Relaxed structures: P63/mmc Mg(0001) on P31c Si3N4(10-10)

10 cells of Mg(0001) on 2 of Si3N4(10-10), with [1-100] along [0001]; the film is strained by +3.2% and −1.4% in the plane and −0.4% along its normal. The learned potential PET-MAD placed the film on the substrate, for up to three pairs of terminations. DFT then relaxed up to 6 Å on each side of the interface, with the rest of the substrate held and the rest of the film rigid, and the same atoms of each slab alone.

The interface (Mg50N96Si72), relaxed in r2SCAN+rVV10:
218
Lattice="5.6136 0 0 0 15.4883 0 0 0 46.08" pbc="T T F"
N 0.843 6.242 7.056
N 0.843 13.987 7.056
N 1.518 1.291 7.239
N 1.518 9.035 7.239
N 2.784 3.973 7.637
N 2.784 11.717 7.637
Si 0.678 0.008 7.747
Si 0.678 7.752 7.747
Si 1.839 5.329 7.939
Si 1.839 13.073 7.939
Si 1.753 2.566 8.248
Si 1.753 10.31 8.248
Si 4.159 3.574 8.906
Si 4.159 11.318 8.906
N 0.137 2.799 9.144
N 0.137 10.543 9.144
N 5.445 0 9.29
N 5.445 7.744 9.29
N 3.015 2.407 9.446
N 3.015 10.151 9.446
N 1.544 5.553 9.613
N 1.544 13.297 9.613
N 4.273 5.07 9.811
N 4.273 12.814 9.811
Si 5.596 6.179 10.067
Si 5.596 13.924 10.067
Si 5.58 1.431 10.335
Si 5.58 9.175 10.335
Si 2.796 5.232 10.73
Si 2.796 12.976 10.73
Si 2.785 2.238 11.096
Si 2.785 9.982 11.096
N 1.443 1.181 11.308
N 1.443 8.926 11.308
N 4.348 1.651 11.595
N 4.348 9.395 11.595
N 2.494 3.848 11.7
N 2.494 11.592 11.7
N 0.181 6.541 11.754
N 2.994 6.516 11.849
N 0.181 14.285 11.754
N 2.994 14.26 11.849
Si 1.587 7.454 12.211
Si 1.587 15.198 12.211
Si 4.447 6.429 12.796
Si 4.447 14.173 12.796
Si 4.447 1.629 13.339
Si 4.447 9.373 13.339
Si 2.806 4.094 13.368
Si 2.806 11.838 13.368
N 4.337 4.9 13.612
N 4.337 12.644 13.612
N 1.644 0 13.917
N 4.45 0 13.917
N 0.218 2.452 13.938
N 3.025 2.452 13.896
N 1.644 7.744 13.917
N 4.45 7.744 13.917
N 0.218 10.196 13.938
N 3.025 10.196 13.896
N 1.53 4.9 14.223
N 1.53 12.644 14.223
Si 1.64 1.629 14.496
Si 5.612 4.094 14.467
Si 1.64 9.373 14.496
Si 5.612 11.838 14.467
Si 1.64 6.429 15.039
Si 1.64 14.173 15.039
Si 4.447 7.431 15.617
Si 4.447 15.175 15.617
N 0.218 6.5 16.03
N 0.218 14.244 16.03
N 3.025 6.536 16.051
N 3.025 14.281 16.051
N 1.53 1.687 16.228
N 5.298 3.872 16.153
N 1.53 9.431 16.228
N 5.298 11.616 16.153
N 4.337 1.158 16.534
N 4.337 8.902 16.534
Si 5.612 2.301 16.804
Si 5.612 10.045 16.804
Si 5.612 5.221 17.188
Si 5.612 12.966 17.188
Si 2.806 1.349 17.354
Si 2.806 9.093 17.354
Si 2.806 6.173 17.738
Si 2.806 13.917 17.738
N 1.53 5.03 18.008
N 1.53 12.774 18.008
N 4.337 5.559 18.313
N 4.337 13.303 18.313
N 2.491 0 18.389
N 2.491 7.744 18.389
N 3.025 2.628 18.511
N 0.218 2.664 18.49
N 0.218 10.409 18.49
N 3.025 10.372 18.511
Si 1.64 3.558 18.925
Si 1.64 11.303 18.925
Si 4.447 2.557 19.503
Si 4.447 10.301 19.503
Si 4.447 5.501 20.046
Si 4.447 13.245 20.046
Si 2.806 0.222 20.074
Si 2.806 7.966 20.074
N 4.337 1.028 20.319
N 4.337 8.772 20.319
N 1.644 3.872 20.624
N 4.45 3.872 20.624
N 0.218 6.324 20.645
N 3.025 6.324 20.603
N 1.644 11.616 20.624
N 4.45 11.616 20.624
N 0.218 14.068 20.645
N 3.025 14.068 20.603
N 1.53 1.028 20.929
N 1.53 8.772 20.929
Si 5.612 0.222 21.174
Si 1.64 5.501 21.202
Si 5.612 7.966 21.174
Si 1.64 13.245 21.202
Si 1.647 2.556 21.743
Si 1.638 10.304 21.737
Si 4.457 3.55 22.317
Si 4.438 11.319 22.328
N 0.23 2.632 22.732
N 0.214 10.383 22.721
N 3.022 10.405 22.744
N 3.028 2.663 22.762
N 5.313 0.01 22.872
N 1.546 5.54 22.933
N 5.317 7.737 22.87
N 1.5 13.297 22.942
N 4.36 5.034 23.201
N 4.309 12.789 23.25
Si 0.023 6.158 23.51
Si 5.591 13.926 23.548
Si 0.019 1.363 23.899
Si 0.005 9.11 23.874
Si 2.849 5.238 24.031
Si 2.774 13.002 24.077
Si 2.803 10.05 24.425
Si 2.829 2.297 24.452
N 1.522 8.912 24.709
N 1.521 1.201 24.769
N 4.366 1.728 25.019
N 4.353 9.487 24.988
N 2.63 3.896 25.108
N 3.058 6.561 25.125
N 2.494 11.615 25.093
N 0.239 6.458 25.217
N 2.942 14.306 25.201
N 0.136 14.271 25.253
Si 1.657 7.428 25.674
Si 1.562 15.205 25.789
Si 4.416 6.572 26.183
Si 4.311 14.25 26.249
Si 4.634 1.731 26.746
Si 4.528 9.469 26.727
Si 2.862 4.202 26.796
Si 2.717 11.765 26.805
N 4.109 12.803 27.209
N 4.243 5.223 27.311
N 4.606 7.848 27.298
N 4.407 0.081 27.356
N 3.049 10.146 27.373
N 3.261 2.604 27.509
Mg 0.237 11.861 27.728
Mg 0.789 5.618 27.81
Mg 1.321 8.923 27.839
Mg 1.224 2.518 27.901
Mg 0.494 15.128 28.449
Mg 3.21 0.835 28.847
Mg 3.618 6.843 28.788
Mg 4.356 3.777 28.925
Mg 3.054 13.307 28.935
Mg 3.761 10.11 29.27
Mg 1.119 7.114 30.903
Mg 1.144 4.026 31.018
Mg 1.031 10.209 31.104
Mg 1.093 0.973 31.157
Mg 1.033 13.313 31.195
Mg 3.942 5.468 31.439
Mg 3.929 14.871 31.389
Mg 3.903 2.411 31.484
Mg 3.901 8.492 31.527
Mg 3.889 11.808 31.502
Mg 2.906 0.887 33.882
Mg 0.099 2.436 33.882
Mg 2.906 3.984 33.882
Mg 0.099 5.533 33.882
Mg 2.906 7.082 33.882
Mg 0.099 8.631 33.882
Mg 2.906 10.18 33.882
Mg 0.099 11.729 33.882
Mg 2.906 13.278 33.882
Mg 0.099 14.826 33.882
Mg 1.087 0.882 36.466
Mg 3.894 2.431 36.466
Mg 1.087 3.98 36.466
Mg 3.894 5.529 36.466
Mg 1.087 7.078 36.466
Mg 3.894 8.627 36.466
Mg 1.087 10.175 36.466
Mg 3.894 11.724 36.466
Mg 1.087 13.273 36.466
Mg 3.894 14.822 36.466
Mg 2.907 0.887 39.071
Mg 0.101 2.436 39.071
Mg 2.907 3.985 39.071
Mg 0.101 5.534 39.071
Mg 2.907 7.083 39.071
Mg 0.101 8.632 39.071
Mg 2.907 10.181 39.071
Mg 0.101 11.729 39.071
Mg 2.907 13.278 39.071
Mg 0.101 14.827 39.071

The strained slab of P63/mmc Mg(0001) alone (Mg50), relaxed in r2SCAN+rVV10:
50
Lattice="5.6136 0 0 0 15.4883 0 0 0 24" pbc="T T F"
Mg 2.889 0.89 6.819
Mg 0.077 2.438 6.814
Mg 2.885 3.988 6.816
Mg 0.079 5.535 6.814
Mg 2.886 7.086 6.816
Mg 0.079 8.634 6.816
Mg 2.887 10.183 6.813
Mg 0.078 11.732 6.817
Mg 2.887 13.279 6.819
Mg 0.08 14.829 6.817
Mg 1.079 0.886 9.419
Mg 3.886 2.435 9.419
Mg 1.076 3.983 9.418
Mg 3.884 5.534 9.418
Mg 1.077 7.08 9.419
Mg 3.883 8.632 9.422
Mg 1.078 10.178 9.42
Mg 3.885 11.729 9.423
Mg 1.081 13.277 9.42
Mg 3.885 14.826 9.421
Mg 2.884 0.888 11.999
Mg 0.078 2.437 11.999
Mg 2.884 3.986 11.999
Mg 0.078 5.535 11.999
Mg 2.884 7.083 11.999
Mg 0.078 8.632 11.999
Mg 2.884 10.181 11.999
Mg 0.078 11.73 11.999
Mg 2.884 13.279 11.999
Mg 0.078 14.828 11.999
Mg 1.066 0.884 14.583
Mg 3.872 2.433 14.583
Mg 1.066 3.981 14.583
Mg 3.872 5.53 14.583
Mg 1.066 7.079 14.583
Mg 3.872 8.628 14.583
Mg 1.066 10.177 14.583
Mg 3.872 11.726 14.583
Mg 1.066 13.274 14.583
Mg 3.872 14.823 14.583
Mg 2.886 0.889 17.187
Mg 0.079 2.438 17.187
Mg 2.886 3.986 17.187
Mg 0.079 5.535 17.187
Mg 2.886 7.084 17.187
Mg 0.079 8.633 17.187
Mg 2.886 10.182 17.187
Mg 0.079 11.731 17.187
Mg 2.886 13.279 17.187
Mg 0.079 14.828 17.187

The interface (Mg50N96Si72), relaxed in r2SCAN+rVV10:
218
Lattice="5.6136 0 0 0 15.4883 0 0 0 44.8" pbc="T T F"
Si 5.57 0.753 6.627
Si 5.57 8.497 6.627
N 1.598 1.053 6.769
N 1.598 8.797 6.769
N 2.188 3.832 6.904
N 2.188 11.576 6.904
N 4.275 1.631 7.099
N 0.08 6.882 7.118
N 4.275 9.376 7.099
N 0.08 14.626 7.118
Si 2.639 2.337 7.251
Si 2.639 10.081 7.251
N 2.951 6.314 7.475
N 2.951 14.058 7.475
Si 1.681 7.311 7.729
Si 1.681 15.055 7.729
Si 2.659 4.718 8.219
Si 4.455 6.425 8.238
Si 2.659 12.462 8.219
Si 4.455 14.169 8.238
Si 4.406 1.581 8.917
N 4.346 4.861 8.914
Si 4.406 9.325 8.917
N 4.346 12.605 8.914
N 2.893 2.305 9.068
N 2.893 10.049 9.068
N 0.167 2.429 9.406
N 1.585 7.73 9.399
N 4.462 7.704 9.412
N 0.167 10.174 9.406
N 4.462 15.448 9.412
N 1.585 15.474 9.399
N 1.467 4.974 9.532
N 1.467 12.718 9.532
Si 5.582 4.106 9.844
Si 5.582 11.85 9.844
Si 1.6 1.611 9.93
Si 1.6 9.356 9.93
Si 1.617 6.413 10.482
Si 1.617 14.157 10.482
Si 4.442 7.4 11.085
Si 4.442 15.145 11.085
N 0.223 6.506 11.504
N 3.018 6.502 11.481
N 0.223 14.25 11.504
N 3.018 14.246 11.481
N 5.298 3.872 11.576
N 5.298 11.616 11.576
N 1.53 1.687 11.651
N 1.53 9.431 11.651
N 4.337 1.158 11.956
N 4.337 8.902 11.956
Si 5.612 2.301 12.227
Si 5.612 10.045 12.227
Si 5.612 5.221 12.611
Si 5.612 12.966 12.611
Si 2.806 1.349 12.776
Si 2.806 9.093 12.776
Si 2.806 6.173 13.16
Si 2.806 13.917 13.16
N 1.53 5.03 13.431
N 1.53 12.774 13.431
N 4.337 5.559 13.736
N 4.337 13.303 13.736
N 2.491 0 13.812
N 2.491 7.744 13.812
N 3.025 2.628 13.934
N 0.218 2.664 13.913
N 0.218 10.409 13.913
N 3.025 10.372 13.934
Si 1.64 3.558 14.348
Si 1.64 11.303 14.348
Si 4.447 2.557 14.926
Si 4.447 10.301 14.926
Si 2.806 0.222 15.497
Si 4.447 5.501 15.469
Si 2.806 7.966 15.497
Si 4.447 13.245 15.469
N 4.337 1.028 15.742
N 4.337 8.772 15.742
N 1.644 3.872 16.047
N 4.45 3.872 16.047
N 3.025 6.324 16.026
N 1.644 11.616 16.047
N 4.45 11.616 16.047
N 3.025 14.068 16.026
N 0.218 6.324 16.068
N 0.218 14.068 16.068
N 1.53 1.028 16.352
N 1.53 8.772 16.352
Si 5.612 0.222 16.597
Si 1.64 5.501 16.625
Si 5.612 7.966 16.597
Si 1.64 13.245 16.625
Si 1.64 2.557 17.168
Si 1.64 10.301 17.168
Si 4.447 3.558 17.747
Si 4.447 11.303 17.747
N 0.218 2.628 18.16
N 3.025 2.664 18.181
N 0.218 10.372 18.16
N 3.025 10.409 18.181
N 5.298 0 18.283
N 5.298 7.744 18.283
N 1.53 5.559 18.358
N 1.53 13.303 18.358
N 4.337 5.03 18.663
N 4.337 12.774 18.663
Si 5.612 6.173 18.934
Si 5.612 13.917 18.934
Si 5.612 1.349 19.317
Si 5.612 9.093 19.317
Si 2.806 5.221 19.483
Si 2.806 12.966 19.483
Si 2.806 2.301 19.867
Si 2.806 10.045 19.867
N 1.53 1.158 20.138
N 1.53 8.902 20.138
N 4.335 1.691 20.437
N 4.331 9.425 20.431
N 2.496 3.879 20.531
N 2.503 11.626 20.538
N 0.229 6.507 20.622
N 3.036 14.244 20.646
N 0.219 14.268 20.624
N 3.036 6.483 20.652
Si 1.648 7.426 21.03
Si 1.644 15.161 21.054
Si 4.461 6.455 21.65
Si 4.453 14.178 21.654
Si 4.472 1.652 22.165
Si 2.845 4.101 22.199
Si 4.45 9.406 22.166
Si 2.799 11.86 22.241
N 4.359 4.934 22.536
N 4.325 12.686 22.537
N 0.243 2.514 22.704
N 3.051 2.466 22.741
N 1.636 7.752 22.697
N 4.465 7.78 22.74
N 3.022 10.208 22.735
N 0.231 10.251 22.696
N 1.642 15.479 22.745
N 4.479 0.029 22.757
N 1.547 12.647 23.18
Si 1.622 1.635 23.254
N 1.649 4.851 23.254
Si 1.608 9.385 23.27
Si 0.029 4.097 23.415
Si 5.597 11.828 23.413
Si 1.586 6.516 23.896
Si 1.591 14.205 23.958
Si 4.51 7.426 24.446
Si 4.527 15.213 24.463
N 0.209 6.487 24.842
N 2.952 6.768 24.933
N 1.508 1.687 24.977
N 1.459 9.314 24.995
N 5.168 11.504 25.025
N 0.221 14.294 24.993
N 2.954 14.57 25.027
N 5.171 3.807 25.051
Mg 3.243 4.575 25.198
N 4.349 1.141 25.446
N 4.3 8.815 25.46
Si 5.58 10.002 25.708
Si 0.028 2.301 25.781
Si 2.679 0.795 25.915
Si 2.637 8.369 25.899
Mg 4.074 12.873 25.981
Mg 0.272 5.232 26.478
Mg 1.151 14.199 26.962
Mg 1.451 11.07 27.794
Mg 4.444 0.933 27.967
Mg 1.537 2.432 28.059
Mg 3.073 5.184 28.119
Mg 4.322 9.479 28.072
Mg 1.51 7.927 28.242
Mg 2.998 13.112 29.415
Mg 0.161 5.339 29.828
Mg 0.103 14.598 30.128
Mg 2.713 10.06 30.547
Mg 5.577 11.566 30.514
Mg 2.787 0.609 30.561
Mg 5.548 2.232 30.648
Mg 2.805 3.682 30.643
Mg 2.884 6.867 30.641
Mg 5.572 8.455 30.678
Mg 0.986 0.678 33.099
Mg 3.793 2.227 33.099
Mg 0.986 3.776 33.099
Mg 3.793 5.325 33.099
Mg 0.986 6.873 33.099
Mg 3.793 8.422 33.099
Mg 0.986 9.971 33.099
Mg 3.793 11.52 33.099
Mg 0.986 13.069 33.099
Mg 3.793 14.618 33.099
Mg 2.805 0.674 35.684
Mg 5.611 2.223 35.684
Mg 2.805 3.771 35.684
Mg 5.611 5.32 35.684
Mg 2.805 6.869 35.684
Mg 5.611 8.418 35.684
Mg 2.805 9.967 35.684
Mg 5.611 11.515 35.684
Mg 2.805 13.064 35.684
Mg 5.611 14.613 35.684
Mg 0.985 0.679 38.288
Mg 3.792 2.228 38.288
Mg 0.985 3.776 38.288
Mg 3.792 5.325 38.288
Mg 0.985 6.874 38.288
Mg 3.792 8.423 38.288
Mg 0.985 9.972 38.288
Mg 3.792 11.521 38.288
Mg 0.985 13.069 38.288
Mg 3.792 14.618 38.288
